Relaxed structures: Cc Cu2SiSe3(010) on F-43m InAs(110)

2 cells of Cu2SiSe3(010) on 3 of InAs(110), with [101] along [1-1-2]; the film is strained by −2.4% and −4.2% in the plane and +2.6% along its normal. The learned potential PET-MAD placed the film on the substrate, for up to three pairs of terminations. DFT then relaxed up to 6 Å on each side of the interface, with the rest of the substrate held and the rest of the film rigid, and the same atoms of each slab alone.

The strained slab of Cc Cu2SiSe3(010) alone (32 Cu, 48 Se and 16 Si atoms), relaxed in r2SCAN+rVV10:
96
Lattice="4.3047 6.0877 0 -8.6093 6.0877 0 0 0 35.84" pbc="T T F"
Se -1.428 4.895 6.515
Se -3.58 10.982 6.515
Se -5.843 8.115 6.695
Se 0.614 8.115 6.695
Si -1.898 2.998 7.581
Si -4.05 9.085 7.581
Cu -6.186 6.029 7.66
Cu 0.27 6.029 7.66
Cu -2.383 5.323 8.638
Cu -4.535 11.411 8.638
Se -0.49 1.736 8.816
Se -2.642 7.824 8.817
Cu -6.81 8.533 8.853
Cu -0.353 8.533 8.853
Se -4.731 4.854 9.06
Se 1.725 4.854 9.06
Cu -1.353 2.551 10.868
Se -1.525 4.913 10.891
Si -5.819 5.491 10.911
Si 0.638 5.491 10.911
Cu -3.506 8.639 10.868
Se -3.677 11.001 10.891
Se -5.778 7.844 10.977
Se 0.679 7.844 10.977
Se -0.437 1.854 12.944
Se -4.694 4.787 12.852
Se 1.763 4.787 12.852
Se -2.589 7.942 12.944
Si 1.702 2.445 12.95
Cu -2.446 5.598 12.973
Si -0.45 8.533 12.95
Cu -4.598 11.685 12.973
Cu -5.732 5.573 14.85
Cu 0.725 5.573 14.85
Se -5.824 7.919 14.817
Se 0.633 7.919 14.817
Cu -1.427 2.528 14.996
Se -1.521 4.875 15.03
Cu -3.579 8.616 14.996
Se -3.673 10.963 15.03
Se -4.745 4.898 16.903
Se 1.712 4.898 16.903
Si -2.606 5.489 16.897
Si 3.851 5.489 16.897
Cu -6.75 8.643 16.873
Cu -0.293 8.643 16.873
Se -0.387 1.743 16.994
Se -2.539 7.831 16.994
Se -1.465 4.787 18.846
Se -3.618 10.875 18.846
Si -1.527 2.445 18.944
Se -5.818 7.942 18.938
Se 0.639 7.942 18.938
Si -3.679 8.533 18.944
Cu -5.674 5.598 18.967
Cu 0.783 5.598 18.967
Se -0.444 1.831 20.811
Cu -2.503 5.573 20.844
Se -2.596 7.919 20.811
Cu -4.655 11.661 20.844
Se -4.749 4.875 21.024
Se 1.708 4.875 21.024
Cu -6.807 8.616 20.99
Cu -0.35 8.616 20.99
Cu -1.369 2.555 22.867
Se -1.516 4.898 22.897
Si -5.834 5.489 22.891
Si 0.623 5.489 22.891
Cu -3.521 8.643 22.867
Se -3.669 10.986 22.897
Se -5.767 7.831 22.988
Se 0.689 7.831 22.988
Se -4.701 4.8 24.847
Se 1.756 4.8 24.847
Se -0.435 1.874 24.945
Si 1.722 2.454 24.94
Se -2.587 7.962 24.945
Si -0.43 8.541 24.94
Cu -2.418 5.601 24.957
Cu -4.57 11.688 24.957
Se -5.799 7.894 26.777
Se 0.658 7.894 26.777
Se -1.581 4.812 27.017
Cu -5.735 5.485 26.966
Cu 0.722 5.485 26.966
Se -3.733 10.9 27.017
Cu -1.29 2.3 27.179
Cu -3.442 8.387 27.179
Cu 1.33 2.985 28.144
Cu -0.822 9.072 28.144
Si -2.976 6.049 28.274
Si 3.481 6.049 28.274
Se -4.765 5.068 29.128
Se 1.692 5.068 29.128
Se -0.352 1.851 29.327
Se -2.504 7.939 29.327
